Relaxed crystal structures

CoS (F-43m), relaxed in HSE06:
{"group": "F-43m", "cell": {"a": 5.364}, "sites": [["Co", "4a", 0, 0, 0], ["S", "4c", 0.25, 0.25, 0.25]]}

NaCoS2 (P-1), relaxed in r2SCAN:
{"group": "P-1", "cell": {"a": 5.373, "b": 6.04, "c": 6.102, "alpha": 105.33, "beta": 109.44, "gamma": 106.77}, "sites": [["Na", "2i", 0.247, 0.1291, 0.3624], ["Co", "2i", 0.2508, 0.5055, 0.9953], ["S", "2i", 0.1517, 0.5794, 0.3225], ["S", "2i", 0.3537, 0.1726, 0.912]]}

CoS (P42/mmc), relaxed in r2SCAN:
{"group": "P4_2/mmc", "cell": {"a": 3.567, "c": 5.155}, "sites": [["Co", "2e", 0, 0, 0.25], ["S", "2c", 0, 0.5, 0]]}

Na3Co2S4 (Cm), relaxed in r2SCAN:
{"group": "Im", "cell": {"a": 6.319, "b": 5.53, "c": 11.175, "beta": 87.06}, "sites": [["Co", "4b", 0, 0.2526, 0], ["S", "2a", 0.1825, 0, 0.1075], ["S", "2a", 0.8026, 0, 0.8916], ["S", "2a", 0.284, 0, 0.6037], ["S", "2a", 0.7017, 0, 0.381], ["Na", "2a", 0.1518, 0, 0.3596], ["Na", "2a", 0.3524, 0, 0.8447], ["Na", "2a", 0.6123, 0, 0.1382]]}
